Relaxed crystal structures

AgAlS2 (Pna21), relaxed in HSE06:
{"group": "Pna2_1", "cell": {"a": 6.628, "b": 8.041, "c": 6.455}, "sites": [["Ag", "4a", 0.4124, 0.1244, 0.5], ["Al", "4a", 0.0694, 0.1257, -0.0056], ["S", "4a", 0.397, 0.1449, 0.8955], ["S", "4a", 0.0545, 0.1053, 0.3442]]}

AuInS2 (R-3m), relaxed in HSE06:
{"group": "R-3m", "cell": {"a": 3.899, "c": 21.829}, "sites": [["Au", "3a", 0, 0, 0], ["In", "3b", 0, 0, 0.5], ["S", "6c", 0, 0, 0.1048]]}

AuAlS2 (Pna21), relaxed in HSE06:
{"group": "Pna2_1", "cell": {"a": 6.457, "b": 9.002, "c": 6.293}, "sites": [["Au", "4a", 0.3705, -0.0041, 0.38], ["Al", "4a", 0.0456, 0.1187, -0.0085], ["S", "4a", 0.368, 0.1783, 0.8681], ["S", "4a", 0.0443, 0.1076, 0.3542]]}

AuAlTe2 (I-42d), relaxed in HSE06:
{"group": "I-42d", "cell": {"a": 6.262, "c": 12.23}, "sites": [["Au", "4a", 0, 0, 0], ["Al", "4b", 0, 0, 0.5], ["Te", "8d", 0.2647, 0.25, 0.125]]}

AuGaTe2 (Pmc21), relaxed in HSE06:
{"group": "Pmc2_1", "cell": {"a": 4.344, "b": 7.645, "c": 7.255}, "sites": [["Au", "2a", 0, 0.3155, 0], ["Ga", "2b", 0.5, 0.8416, -0.0244], ["Te", "2a", 0, 0.3375, 0.3694], ["Te", "2b", 0.5, 0.8398, 0.3426]]}

AgGaS2 (I-42d), relaxed in PBE0:
{"group": "I-42d", "cell": {"a": 5.77, "c": 10.447}, "sites": [["Ag", "4a", 0, 0, 0], ["Ga", "4b", 0, 0, 0.5], ["S", "8d", 0.2909, 0.25, 0.125]]}

AgInS2 (I-42d), relaxed in PBE0:
{"group": "I-42d", "cell": {"a": 5.911, "c": 11.34}, "sites": [["Ag", "4a", 0, 0, 0], ["In", "4b", 0, 0, 0.5], ["S", "8d", 0.2654, 0.25, 0.125]]}

TlCuS2 (I-42d), relaxed in HSE06:
{"group": "I-42d", "cell": {"a": 5.618, "c": 11.332}, "sites": [["Cu", "4a", 0, 0, 0], ["Tl", "4b", 0, 0, 0.5], ["S", "8d", 0.2161, 0.25, 0.125]]}

CuInS2 (P-4m2), relaxed in PBE0:
{"group": "P-4m2", "cell": {"a": 3.946, "c": 5.515}, "sites": [["Cu", "1a", 0, 0, 0], ["In", "1c", 0.5, 0.5, 0.5], ["S", "2g", 0, 0.5, 0.2285]]}

CuInS2 (C222), relaxed in PBE0:
{"group": "C222", "cell": {"a": 5.534, "b": 16.76, "c": 5.558}, "sites": [["Cu", "2a", 0, 0, 0], ["Cu", "4h", 0, 0.1669, 0.5], ["In", "2c", 0.5, 0, 0.5], ["In", "4g", 0, 0.3336, 0], ["S", "8l", 0.2289, 0.0834, 0.2504], ["S", "4k", 0.25, 0.25, 0.7299]]}

CuInS2 (P1), relaxed in PBE0:
{"group": "P1", "cell": {"a": 5.539, "b": 6.821, "c": 7.901, "alpha": 106.97, "beta": 90.03, "gamma": 66.06}, "sites": [["Cu", "1a", 0, 0, 0], ["Cu", "1a", 0.6487, 0.6761, 0.1638], ["Cu", "1a", 0.0145, -0.009, 0.4845], ["In", "1a", 0.3192, 0.3162, 0.312], ["In", "1a", 0.6639, 0.6786, 0.66], ["In", "1a", 0.3202, 0.3366, 0.8356], ["S", "1a", 0.2394, 0.9819, 0.2378], ["S", "1a", 0.9083, 0.6787, 0.4006], ["S", "1a", 0.5942, 0.3201, 0.5723], ["S", "1a", 0.2207, 0.0014, 0.7438], ["S", "1a", 0.9001, 0.6827, 0.9247], ["S", "1a", 0.6001, 0.3337, 0.0772]]}

CuInS2 (Cm), relaxed in HSE06:
{"group": "Cm", "cell": {"a": 13.066, "b": 3.962, "c": 6.789, "beta": 100.38}, "sites": [["Cu", "2a", 0, 0, 0], ["Cu", "2a", 0.2583, 0, 0.7669], ["In", "2a", 0.5125, 0, 0.5028], ["In", "2a", 0.7546, 0, 0.2197], ["S", "2a", 0.0743, 0, 0.7058], ["S", "2a", 0.3153, 0, 0.4454], ["S", "2a", 0.5622, 0, 0.1692], ["S", "2a", 0.8214, 0, 0.9133]]}
